Relaxed structures from a DFT study of an adlayer of CoCp on Co/Si-terminated CoSi(100)

They can include metastable forms and reference structures, such as a clean host or a free molecule. Learned potentials proposed many of the starting structures, and made any amorphous part.

A slab (C15Co67H15Si64, net moment 0.5 μB), relaxed in rev-vdW-DF2 with the first 64 atoms held:
161
Lattice="12.4992 0 0 0 12.4992 0 0 0 27.5" pbc="T T F"
Co 0 2.219 6
Co 6.25 2.219 6
Co 3.125 5.344 6
Co 9.374 5.344 6
Co 0 8.469 6
Co 6.25 8.469 6
Co 3.125 11.594 6
Co 9.374 11.594 6
Si 0.983 0 6.055
Si 7.232 0 6.055
Si 4.107 3.125 6.055
Si 10.357 3.125 6.055
Si 0.983 6.25 6.055
Si 7.232 6.25 6.055
Si 4.107 9.374 6.055
Si 10.357 9.374 6.055
Si 4.687 0.58 6.874
Si 10.937 0.58 6.874
Co 2.468 1.562 6.929
Co 8.718 1.562 6.929
Si 1.562 3.704 6.874
Si 7.812 3.704 6.874
Co 5.593 4.687 6.929
Co 11.842 4.687 6.929
Si 4.687 6.829 6.874
Si 10.937 6.829 6.874
Co 2.468 7.812 6.929
Co 8.718 7.812 6.929
Si 1.562 9.954 6.874
Si 7.812 9.954 6.874
Co 5.593 10.937 6.929
Co 11.842 10.937 6.929
Co 4.687 2.468 8.21
Co 10.937 2.468 8.21
Co 1.562 5.593 8.21
Co 7.812 5.593 8.21
Co 4.687 8.718 8.21
Co 10.937 8.718 8.21
Co 1.562 11.842 8.21
Co 7.812 11.842 8.21
Si 0.58 1.562 8.264
Si 6.829 1.562 8.264
Si 3.704 4.687 8.264
Si 9.954 4.687 8.264
Si 0.58 7.812 8.264
Si 6.829 7.812 8.264
Si 3.704 10.937 8.264
Si 9.954 10.937 8.264
Co 5.344 0 9.138
Co 11.594 0 9.138
Si 3.125 0.983 9.084
Si 9.374 0.983 9.084
Co 2.219 3.125 9.138
Co 8.469 3.125 9.138
Si 0 4.107 9.084
Si 6.25 4.107 9.084
Co 5.344 6.25 9.138
Co 11.594 6.25 9.138
Si 3.125 7.232 9.084
Si 9.374 7.232 9.084
Co 2.219 9.374 9.138
Co 8.469 9.374 9.138
Si 0 10.357 9.084
Si 6.25 10.357 9.084
Co 0.023 2.209 10.409
Co 6.249 2.219 10.424
Co 3.133 5.347 10.423
Co 9.398 5.342 10.438
Co 0.015 8.464 10.427
Co 6.273 8.466 10.412
Co 3.144 11.585 10.433
Co 9.386 11.595 10.43
Si 7.232 0.018 10.473
Si 4.1 3.123 10.492
Si 10.367 3.11 10.464
Si 0.987 6.258 10.494
Si 7.243 6.263 10.494
Si 4.115 9.359 10.468
Si 10.366 9.365 10.496
Si 0.988 12.494 10.504
Si 4.68 0.568 11.331
Si 10.957 0.569 11.295
Co 2.478 1.539 11.323
Co 8.707 1.584 11.318
Si 1.565 3.698 11.292
Si 7.806 3.703 11.304
Co 5.595 4.67 11.297
Co 11.871 4.656 11.286
Si 4.691 6.815 11.29
Si 10.947 6.812 11.344
Co 2.481 7.805 11.329
Co 8.738 7.803 11.343
Si 1.56 9.935 11.315
Si 7.821 9.938 11.32
Co 5.62 10.911 11.286
Co 11.863 10.913 11.318
Co 4.712 2.498 12.618
Co 10.982 2.46 12.57
Co 1.602 5.621 12.611
Co 7.819 5.578 12.605
Co 4.761 8.715 12.574
Co 11.005 8.734 12.617
Co 1.567 11.81 12.625
Co 7.811 11.895 12.581
Si 10.013 4.588 12.709
Si 3.768 10.846 12.709
Si 9.917 10.996 12.729
Si 6.827 1.555 12.832
Si 6.884 7.816 12.842
Si 0.595 1.527 12.86
Si 3.726 4.694 12.871
Si 0.61 7.785 12.866
Co 2.184 3.116 13.396
Si 6.269 4.086 13.439
Co 5.333 6.228 13.4
Co 5.338 12.425 13.448
Si 3.159 1.047 13.541
Si 9.423 0.982 13.455
Co 8.424 3.101 13.501
Si 0.093 4.057 13.46
Co 11.588 6.153 13.463
Si 3.224 7.206 13.476
Si 9.455 7.265 13.548
Co 2.228 9.336 13.465
Co 8.477 9.36 13.488
Si 6.34 10.329 13.455
Co 11.508 12.475 13.456
Si 0.093 10.308 13.56
Co 9.38 5.367 14.692
Co 10.686 10.301 14.711
Co 3.179 11.66 14.686
H 8.275 2.775 15.64
H 8.224 9.111 15.782
H 10.924 3.308 15.893
C 8.722 3.757 15.86
H 8.584 11.795 15.895
H 2.016 9.365 16.049
C 9.17 9.628 15.975
H 4.697 9.674 16.043
C 10.116 4.01 16.087
C 9.341 11.044 16.115
C 8.003 4.954 16.22
H 6.925 5.093 16.16
C 2.547 10.312 16.154
C 3.969 10.468 16.198
H 10.648 7.946 16.273
C 10.428 9.008 16.314
C 1.958 11.609 16.363
H 0.899 11.843 16.352
C 4.26 11.848 16.426
C 3.011 0.051 16.547
C 10.686 11.294 16.52
H 5.251 12.286 16.519
C 10.253 5.347 16.565
H 2.89 1.116 16.735
C 8.94 5.921 16.665
C 11.35 10.029 16.666
H 11.115 12.276 16.71
H 11.193 5.823 16.837
H 8.697 6.918 17.024
H 12.374 9.871 16.991

A slab (C20Co68H20Si64, net moment 1.5 μB), relaxed in rev-vdW-DF2 with the first 64 atoms held:
172
Lattice="12.4992 0 0 0 12.4992 0 0 0 27.5" pbc="T T F"
Co 0 2.219 6
Co 6.25 2.219 6
Co 3.125 5.344 6
Co 9.374 5.344 6
Co 0 8.469 6
Co 6.25 8.469 6
Co 3.125 11.594 6
Co 9.374 11.594 6
Si 0.983 0 6.055
Si 7.232 0 6.055
Si 4.107 3.125 6.055
Si 10.357 3.125 6.055
Si 0.983 6.25 6.055
Si 7.232 6.25 6.055
Si 4.107 9.374 6.055
Si 10.357 9.374 6.055
Si 4.687 0.58 6.874
Si 10.937 0.58 6.874
Co 2.468 1.562 6.929
Co 8.718 1.562 6.929
Si 1.562 3.704 6.874
Si 7.812 3.704 6.874
Co 5.593 4.687 6.929
Co 11.842 4.687 6.929
Si 4.687 6.829 6.874
Si 10.937 6.829 6.874
Co 2.468 7.812 6.929
Co 8.718 7.812 6.929
Si 1.562 9.954 6.874
Si 7.812 9.954 6.874
Co 5.593 10.937 6.929
Co 11.842 10.937 6.929
Co 4.687 2.468 8.21
Co 10.937 2.468 8.21
Co 1.562 5.593 8.21
Co 7.812 5.593 8.21
Co 4.687 8.718 8.21
Co 10.937 8.718 8.21
Co 1.562 11.842 8.21
Co 7.812 11.842 8.21
Si 0.58 1.562 8.264
Si 6.829 1.562 8.264
Si 3.704 4.687 8.264
Si 9.954 4.687 8.264
Si 0.58 7.812 8.264
Si 6.829 7.812 8.264
Si 3.704 10.937 8.264
Si 9.954 10.937 8.264
Co 5.344 0 9.138
Co 11.594 0 9.138
Si 3.125 0.983 9.084
Si 9.374 0.983 9.084
Co 2.219 3.125 9.138
Co 8.469 3.125 9.138
Si 0 4.107 9.084
Si 6.25 4.107 9.084
Co 5.344 6.25 9.138
Co 11.594 6.25 9.138
Si 3.125 7.232 9.084
Si 9.374 7.232 9.084
Co 2.219 9.374 9.138
Co 8.469 9.374 9.138
Si 0 10.357 9.084
Si 6.25 10.357 9.084
Co 0.017 2.217 10.434
Co 6.267 2.217 10.434
Co 3.139 5.337 10.413
Co 9.389 5.337 10.413
Co 0.017 8.467 10.434
Co 6.267 8.467 10.434
Co 3.139 11.586 10.413
Co 9.389 11.586 10.413
Si 4.115 3.139 10.491
Si 10.365 3.139 10.491
Si 0.988 6.23 10.47
Si 7.238 6.23 10.47
Si 4.115 9.389 10.491
Si 10.365 9.389 10.491
Si 0.988 12.48 10.47
Si 7.238 12.48 10.47
Si 4.688 0.57 11.304
Si 10.937 0.57 11.304
Co 2.486 1.535 11.287
Co 8.736 1.535 11.287
Si 1.559 3.683 11.324
Si 7.808 3.683 11.325
Co 5.594 4.692 11.346
Co 11.844 4.693 11.346
Si 4.688 6.82 11.304
Si 10.937 6.82 11.304
Co 2.486 7.784 11.287
Co 8.736 7.784 11.287
Si 1.559 9.932 11.325
Si 7.808 9.932 11.324
Co 5.594 10.942 11.346
Co 11.844 10.942 11.346
Co 4.686 2.462 12.598
Co 10.936 2.462 12.597
Co 1.606 5.587 12.586
Co 7.855 5.587 12.586
Co 4.686 8.711 12.597
Co 10.936 8.711 12.598
Co 1.606 11.837 12.586
Co 7.855 11.837 12.586
Si 0.629 1.484 12.718
Si 6.879 1.484 12.717
Si 0.629 7.734 12.717
Si 6.879 7.734 12.718
Si 3.718 4.67 12.847
Si 9.967 4.67 12.846
Si 3.718 10.92 12.846
Si 9.968 10.92 12.847
Si 3.166 0.942 13.447
Si 9.416 0.942 13.447
Si 3.167 7.192 13.447
Si 9.416 7.192 13.447
Co 5.305 0.01 13.488
Co 11.555 0.01 13.488
Co 2.194 3.057 13.457
Co 8.444 3.056 13.457
Co 5.306 6.26 13.488
Co 11.555 6.26 13.488
Co 2.195 9.306 13.457
Co 8.444 9.306 13.457
Si 0.049 4.176 13.556
Si 6.299 4.176 13.557
Si 0.049 10.426 13.557
Si 6.299 10.426 13.556
Co 6.24 2.283 14.696
Co 12.49 2.284 14.696
Co 6.24 8.534 14.696
Co 12.49 8.533 14.696
H 5.19 6.019 15.777
H 11.431 6.017 15.77
H 5.179 12.268 15.77
H 11.438 12.269 15.778
H 1.578 0.348 16.027
H 7.82 0.336 16.021
C 5.614 0.754 15.973
C 11.868 0.757 15.978
H 1.572 6.586 16.02
H 7.828 6.599 16.027
C 5.619 7.006 15.978
C 11.864 7.003 15.973
C 0.758 1.049 16.176
C 7.004 1.04 16.172
C 4.879 1.964 16.244
C 11.129 1.965 16.245
H 3.802 2.083 16.16
H 10.052 2.079 16.16
C 0.755 7.29 16.172
C 7.009 7.299 16.176
C 4.88 8.214 16.244
C 11.129 8.213 16.244
H 3.802 8.327 16.159
H 10.052 8.33 16.16
C 0.873 2.424 16.552
C 7.124 2.413 16.553
C 5.805 2.976 16.615
C 12.051 2.982 16.613
C 0.874 8.663 16.553
C 7.122 8.674 16.553
C 5.801 9.232 16.613
C 12.054 9.225 16.615
H 8.048 2.939 16.785
H 1.794 2.954 16.783
H 1.797 9.189 16.785
H 8.043 9.205 16.783
H 5.561 3.997 16.898
H 11.802 4.003 16.892
H 11.809 10.246 16.898
H 5.551 10.252 16.892

A slab (C20Co68H20Si64, net moment 1 μB), relaxed in rev-vdW-DF2 with the first 64 atoms held:
172
Lattice="12.4992 0 0 0 12.4992 0 0 0 27.5" pbc="T T F"
Co 0 2.219 6
Co 6.25 2.219 6
Co 3.125 5.344 6
Co 9.374 5.344 6
Co 0 8.469 6
Co 6.25 8.469 6
Co 3.125 11.594 6
Co 9.374 11.594 6
Si 0.983 0 6.055
Si 7.232 0 6.055
Si 4.107 3.125 6.055
Si 10.357 3.125 6.055
Si 0.983 6.25 6.055
Si 7.232 6.25 6.055
Si 4.107 9.374 6.055
Si 10.357 9.374 6.055
Si 4.687 0.58 6.874
Si 10.937 0.58 6.874
Co 2.468 1.562 6.929
Co 8.718 1.562 6.929
Si 1.562 3.704 6.874
Si 7.812 3.704 6.874
Co 5.593 4.687 6.929
Co 11.842 4.687 6.929
Si 4.687 6.829 6.874
Si 10.937 6.829 6.874
Co 2.468 7.812 6.929
Co 8.718 7.812 6.929
Si 1.562 9.954 6.874
Si 7.812 9.954 6.874
Co 5.593 10.937 6.929
Co 11.842 10.937 6.929
Co 4.687 2.468 8.21
Co 10.937 2.468 8.21
Co 1.562 5.593 8.21
Co 7.812 5.593 8.21
Co 4.687 8.718 8.21
Co 10.937 8.718 8.21
Co 1.562 11.842 8.21
Co 7.812 11.842 8.21
Si 0.58 1.562 8.264
Si 6.829 1.562 8.264
Si 3.704 4.687 8.264
Si 9.954 4.687 8.264
Si 0.58 7.812 8.264
Si 6.829 7.812 8.264
Si 3.704 10.937 8.264
Si 9.954 10.937 8.264
Co 5.344 0 9.138
Co 11.594 0 9.138
Si 3.125 0.983 9.084
Si 9.374 0.983 9.084
Co 2.219 3.125 9.138
Co 8.469 3.125 9.138
Si 0 4.107 9.084
Si 6.25 4.107 9.084
Co 5.344 6.25 9.138
Co 11.594 6.25 9.138
Si 3.125 7.232 9.084
Si 9.374 7.232 9.084
Co 2.219 9.374 9.138
Co 8.469 9.374 9.138
Si 0 10.357 9.084
Si 6.25 10.357 9.084
Co 0.007 2.218 10.429
Co 6.264 2.219 10.433
Co 3.148 5.338 10.408
Co 9.386 5.337 10.41
Co 0.025 8.465 10.437
Co 6.269 8.47 10.433
Co 3.138 11.593 10.428
Co 9.389 11.586 10.413
Si 4.113 3.131 10.508
Si 10.357 3.136 10.472
Si 0.993 6.236 10.464
Si 7.236 6.231 10.469
Si 4.116 9.395 10.493
Si 10.368 9.386 10.489
Si 0.987 12.492 10.496
Si 7.237 12.48 10.468
Si 4.678 0.576 11.313
Si 10.938 0.557 11.322
Co 2.482 1.543 11.313
Co 8.738 1.528 11.284
Si 1.578 3.695 11.293
Si 7.81 3.681 11.324
Co 5.596 4.689 11.348
Co 11.835 4.703 11.316
Si 4.691 6.822 11.302
Si 10.938 6.82 11.302
Co 2.493 7.789 11.286
Co 8.738 7.785 11.283
Si 1.567 9.943 11.338
Si 7.812 9.933 11.324
Co 5.604 10.944 11.343
Co 11.852 10.926 11.342
Co 4.688 2.459 12.626
Co 10.931 2.511 12.581
Co 1.61 5.584 12.57
Co 7.854 5.592 12.585
Co 4.692 8.716 12.594
Co 10.94 8.696 12.598
Co 7.87 11.842 12.583
Co 1.619 11.86 12.616
Si 6.889 1.487 12.709
Si 0.536 1.615 12.729
Si 0.633 7.718 12.712
Si 6.882 7.743 12.722
Si 9.964 4.673 12.835
Si 9.978 10.916 12.835
Si 3.724 4.668 12.87
Si 3.728 10.927 12.86
Co 8.465 3.052 13.448
Si 3.181 7.189 13.446
Si 9.411 7.187 13.436
Co 5.327 0.016 13.472
Si 9.45 0.944 13.454
Si 3.197 0.952 13.548
Co 2.128 3.107 13.455
Si 0.048 4.101 13.454
Co 11.559 6.218 13.501
Co 5.312 6.266 13.478
Co 2.201 9.291 13.464
Co 8.452 9.309 13.455
Si 0.067 10.383 13.543
Co 11.584 12.473 13.493
Si 6.297 4.181 13.552
Si 6.305 10.437 13.555
Co 1.298 0.929 14.713
Co 6.307 2.294 14.696
Co 6.241 8.55 14.697
Co 12.493 8.49 14.701
H 11.431 5.877 15.64
H 11.324 12.239 15.756
H 11.694 2.423 15.894
H 5.154 6.09 15.852
H 1.559 6.474 15.948
C 11.849 6.87 15.863
H 5.05 12.484 15.932
H 7.749 0.199 15.968
C 12.271 0.254 15.96
C 5.602 7.072 16.03
C 5.619 0.904 16.092
C 12.446 1.668 16.114
H 7.804 6.628 16.079
C 0.731 7.159 16.12
H 10.017 8.164 16.105
C 7.046 1.007 16.161
C 6.997 7.346 16.21
C 11.094 8.052 16.201
H 3.808 8.43 16.168
C 4.884 8.299 16.258
H 1.239 11.062 16.255
C 1.025 12.125 16.305
C 5.071 2.209 16.361
H 4.019 2.478 16.355
C 1.291 1.909 16.529
C 7.38 2.364 16.458
C 7.136 8.731 16.542
H 8.385 2.761 16.579
C 6.155 3.101 16.601
C 0.823 8.501 16.597
C 5.825 9.313 16.589
C 1.949 0.64 16.671
H 1.722 2.888 16.73
C 11.995 9.045 16.663
H 8.068 9.252 16.749
H 5.594 10.347 16.834
H 6.073 4.155 16.855
H 1.737 9.003 16.905
H 2.971 0.478 17.001
H 11.723 10.039 17.009

A slab (C20Co68H20Si64, net moment 1.5 μB), relaxed in rev-vdW-DF2 with the first 64 atoms held:
172
Lattice="12.4992 0 0 0 12.4992 0 0 0 27.5" pbc="T T F"
Co 0 2.219 6
Co 6.25 2.219 6
Co 3.125 5.344 6
Co 9.374 5.344 6
Co 0 8.469 6
Co 6.25 8.469 6
Co 3.125 11.594 6
Co 9.374 11.594 6
Si 0.983 0 6.055
Si 7.232 0 6.055
Si 4.107 3.125 6.055
Si 10.357 3.125 6.055
Si 0.983 6.25 6.055
Si 7.232 6.25 6.055
Si 4.107 9.374 6.055
Si 10.357 9.374 6.055
Si 4.687 0.58 6.874
Si 10.937 0.58 6.874
Co 2.468 1.562 6.929
Co 8.718 1.562 6.929
Si 1.562 3.704 6.874
Si 7.812 3.704 6.874
Co 5.593 4.687 6.929
Co 11.842 4.687 6.929
Si 4.687 6.829 6.874
Si 10.937 6.829 6.874
Co 2.468 7.812 6.929
Co 8.718 7.812 6.929
Si 1.562 9.954 6.874
Si 7.812 9.954 6.874
Co 5.593 10.937 6.929
Co 11.842 10.937 6.929
Co 4.687 2.468 8.21
Co 10.937 2.468 8.21
Co 1.562 5.593 8.21
Co 7.812 5.593 8.21
Co 4.687 8.718 8.21
Co 10.937 8.718 8.21
Co 1.562 11.842 8.21
Co 7.812 11.842 8.21
Si 0.58 1.562 8.264
Si 6.829 1.562 8.264
Si 3.704 4.687 8.264
Si 9.954 4.687 8.264
Si 0.58 7.812 8.264
Si 6.829 7.812 8.264
Si 3.704 10.937 8.264
Si 9.954 10.937 8.264
Co 5.344 0 9.138
Co 11.594 0 9.138
Si 3.125 0.983 9.084
Si 9.374 0.983 9.084
Co 2.219 3.125 9.138
Co 8.469 3.125 9.138
Si 0 4.107 9.084
Si 6.25 4.107 9.084
Co 5.344 6.25 9.138
Co 11.594 6.25 9.138
Si 3.125 7.232 9.084
Si 9.374 7.232 9.084
Co 2.219 9.374 9.138
Co 8.469 9.374 9.138
Si 0 10.357 9.084
Si 6.25 10.357 9.084
Co 0.018 2.218 10.434
Co 6.267 2.219 10.434
Co 3.139 5.338 10.414
Co 9.389 5.338 10.414
Co 0.018 8.468 10.434
Co 6.267 8.468 10.434
Co 3.139 11.588 10.414
Co 9.389 11.588 10.414
Si 4.115 3.141 10.491
Si 10.365 3.141 10.491
Si 0.988 6.232 10.47
Si 7.238 6.232 10.47
Si 4.115 9.39 10.491
Si 10.365 9.39 10.491
Si 0.988 12.482 10.47
Si 7.238 12.481 10.47
Si 4.687 0.573 11.304
Si 10.937 0.573 11.304
Co 2.486 1.537 11.288
Co 8.736 1.537 11.287
Si 1.558 3.685 11.325
Si 7.808 3.685 11.324
Co 5.594 4.695 11.345
Co 11.844 4.695 11.345
Si 4.688 6.822 11.304
Si 10.937 6.823 11.304
Co 2.486 7.786 11.287
Co 8.736 7.787 11.287
Si 1.559 9.935 11.325
Si 7.808 9.935 11.325
Co 5.594 10.944 11.345
Co 11.844 10.945 11.345
Co 4.686 2.465 12.598
Co 10.936 2.465 12.598
Co 1.607 5.591 12.586
Co 7.856 5.591 12.586
Co 4.686 8.714 12.597
Co 10.936 8.715 12.598
Co 1.607 11.841 12.586
Co 7.856 11.841 12.586
Si 0.63 1.488 12.72
Si 6.88 1.488 12.72
Si 0.63 7.738 12.72
Si 6.88 7.738 12.72
Si 3.719 4.674 12.847
Si 9.969 4.674 12.847
Si 3.719 10.924 12.847
Si 9.968 10.924 12.847
Si 3.167 0.946 13.449
Si 9.416 0.946 13.448
Si 3.167 7.195 13.448
Si 9.417 7.196 13.449
Co 5.305 0.016 13.486
Co 11.555 0.016 13.487
Co 2.195 3.06 13.457
Co 8.444 3.06 13.457
Co 5.306 6.265 13.487
Co 11.554 6.267 13.486
Co 2.195 9.31 13.457
Co 8.444 9.31 13.457
Si 0.048 4.185 13.557
Si 6.298 4.182 13.555
Si 0.048 10.433 13.555
Si 6.298 10.433 13.556
Co 6.24 2.293 14.696
Co 12.49 2.295 14.696
Co 6.239 8.543 14.696
Co 12.49 8.544 14.697
H 5.204 6.029 15.788
H 11.415 6.056 15.805
H 5.19 12.288 15.796
H 11.43 12.293 15.79
H 1.571 0.363 16.04
H 7.828 0.369 16.042
C 5.619 0.777 15.992
C 11.863 0.78 15.988
H 1.561 6.604 16.042
H 7.838 6.629 16.043
C 5.626 7.02 15.987
C 11.857 7.039 15.998
C 0.754 1.068 16.184
C 7.009 1.071 16.186
C 4.88 1.986 16.249
C 11.128 1.992 16.247
H 3.802 2.099 16.164
H 10.051 2.109 16.16
C 0.751 7.317 16.187
C 7.013 7.324 16.185
C 4.877 8.223 16.245
H 3.799 8.328 16.157
H 10.056 8.384 16.171
C 11.132 8.258 16.253
C 0.882 8.694 16.548
C 0.873 2.445 16.552
C 7.123 2.449 16.551
C 5.802 3.007 16.607
C 12.053 3.008 16.608
C 7.115 8.703 16.554
C 5.79 9.25 16.608
C 12.067 9.268 16.606
H 1.796 2.974 16.779
H 8.044 2.982 16.776
H 1.811 9.217 16.768
H 8.032 9.242 16.782
H 5.552 4.029 16.88
H 11.807 4.032 16.881
H 5.531 10.27 16.881
H 11.832 10.295 16.877

A slab (C20Co68H20Si64), relaxed in rev-vdW-DF2 with the first 64 atoms held:
172
Lattice="12.4992 0 0 0 12.4992 0 0 0 27.5" pbc="T T F"
Co 0 2.219 6
Co 6.25 2.219 6
Co 3.125 5.344 6
Co 9.374 5.344 6
Co 0 8.469 6
Co 6.25 8.469 6
Co 3.125 11.594 6
Co 9.374 11.594 6
Si 0.983 0 6.055
Si 7.232 0 6.055
Si 4.107 3.125 6.055
Si 10.357 3.125 6.055
Si 0.983 6.25 6.055
Si 7.232 6.25 6.055
Si 4.107 9.374 6.055
Si 10.357 9.374 6.055
Si 4.687 0.58 6.874
Si 10.937 0.58 6.874
Co 2.468 1.562 6.929
Co 8.718 1.562 6.929
Si 1.562 3.704 6.874
Si 7.812 3.704 6.874
Co 5.593 4.687 6.929
Co 11.842 4.687 6.929
Si 4.687 6.829 6.874
Si 10.937 6.829 6.874
Co 2.468 7.812 6.929
Co 8.718 7.812 6.929
Si 1.562 9.954 6.874
Si 7.812 9.954 6.874
Co 5.593 10.937 6.929
Co 11.842 10.937 6.929
Co 4.687 2.468 8.21
Co 10.937 2.468 8.21
Co 1.562 5.593 8.21
Co 7.812 5.593 8.21
Co 4.687 8.718 8.21
Co 10.937 8.718 8.21
Co 1.562 11.842 8.21
Co 7.812 11.842 8.21
Si 0.58 1.562 8.264
Si 6.829 1.562 8.264
Si 3.704 4.687 8.264
Si 9.954 4.687 8.264
Si 0.58 7.812 8.264
Si 6.829 7.812 8.264
Si 3.704 10.937 8.264
Si 9.954 10.937 8.264
Co 5.344 0 9.138
Co 11.594 0 9.138
Si 3.125 0.983 9.084
Si 9.374 0.983 9.084
Co 2.219 3.125 9.138
Co 8.469 3.125 9.138
Si 0 4.107 9.084
Si 6.25 4.107 9.084
Co 5.344 6.25 9.138
Co 11.594 6.25 9.138
Si 3.125 7.232 9.084
Si 9.374 7.232 9.084
Co 2.219 9.374 9.138
Co 8.469 9.374 9.138
Si 0 10.357 9.084
Si 6.25 10.357 9.084
Co 0.016 2.22 10.434
Co 6.268 2.216 10.432
Co 3.136 5.335 10.409
Co 9.397 5.342 10.42
Co 0.016 8.469 10.434
Co 6.267 8.466 10.432
Co 3.136 11.585 10.409
Co 9.397 11.592 10.42
Si 4.112 3.132 10.47
Si 10.364 3.134 10.511
Si 0.985 6.229 10.469
Si 7.242 6.248 10.487
Si 4.112 9.382 10.47
Si 10.364 9.383 10.51
Si 0.985 12.479 10.468
Si 7.242 12.498 10.487
Si 4.69 0.558 11.319
Si 10.932 0.571 11.315
Co 2.491 1.525 11.281
Co 8.739 1.544 11.309
Si 1.567 3.678 11.325
Si 7.835 3.702 11.306
Co 5.59 4.69 11.304
Si 4.689 6.808 11.32
Si 10.932 6.82 11.316
Co 2.49 7.775 11.281
Co 8.739 7.794 11.31
Si 1.566 9.928 11.325
Si 7.835 9.952 11.306
Co 5.591 10.94 11.305
Co 11.857 4.688 11.351
Co 11.857 10.937 11.35
Co 4.688 2.496 12.576
Co 10.941 2.454 12.624
Co 1.621 5.593 12.582
Co 7.876 5.605 12.589
Co 4.688 8.745 12.577
Co 10.94 8.702 12.624
Co 1.621 11.843 12.582
Co 7.876 11.855 12.59
Si 0.644 1.49 12.709
Si 6.797 1.584 12.739
Si 0.643 7.739 12.71
Si 6.797 7.834 12.739
Si 3.726 4.67 12.828
Si 3.726 10.92 12.829
Si 9.981 4.668 12.87
Si 9.981 10.918 12.871
Co 2.225 3.053 13.444
Si 6.312 4.069 13.425
Co 2.224 9.303 13.445
Si 6.312 10.32 13.427
Co 11.585 0.008 13.473
Si 3.2 0.94 13.45
Co 8.391 3.083 13.458
Co 5.338 6.185 13.503
Co 11.585 6.256 13.477
Si 3.198 7.19 13.45
Co 8.39 9.333 13.459
Co 5.34 12.436 13.501
Si 9.452 0.941 13.552
Si 0.065 4.175 13.552
Si 9.45 7.189 13.551
Si 0.065 10.427 13.553
Co 7.557 0.873 14.719
Co 0.051 2.286 14.696
Co 7.554 7.12 14.719
Co 0.046 8.539 14.694
H 4.999 5.984 15.674
H 5.009 12.239 15.69
C 5.984 0.195 15.907
H 11.375 6.148 15.875
C 5.974 6.439 15.895
H 11.329 12.44 15.908
H 1.523 0.223 15.981
H 5.519 2.393 15.967
H 1.56 6.519 15.995
H 5.51 8.637 15.962
C 11.874 0.874 16.074
C 6.23 1.588 16.145
H 7.333 4.653 16.121
C 11.888 7.099 16.05
C 6.22 7.831 16.141
H 7.345 10.91 16.131
C 0.797 1.013 16.165
C 7.185 5.725 16.225
C 0.805 7.284 16.169
C 7.197 11.982 16.232
C 11.29 2.164 16.34
H 10.23 2.402 16.316
C 11.259 8.369 16.314
H 10.193 8.573 16.267
C 1.092 2.376 16.474
C 1.049 8.654 16.492
C 7.578 1.73 16.595
H 2.085 2.798 16.61
C 12.347 3.082 16.602
C 7.565 7.97 16.599
H 2.026 9.106 16.648
C 12.28 9.318 16.601
C 8.169 0.422 16.665
C 8.155 6.661 16.667
H 8.059 2.664 16.877
H 12.235 4.133 16.857
H 8.045 8.902 16.888
H 12.128 10.364 16.858
H 9.179 0.192 16.993
H 9.163 6.428 16.999
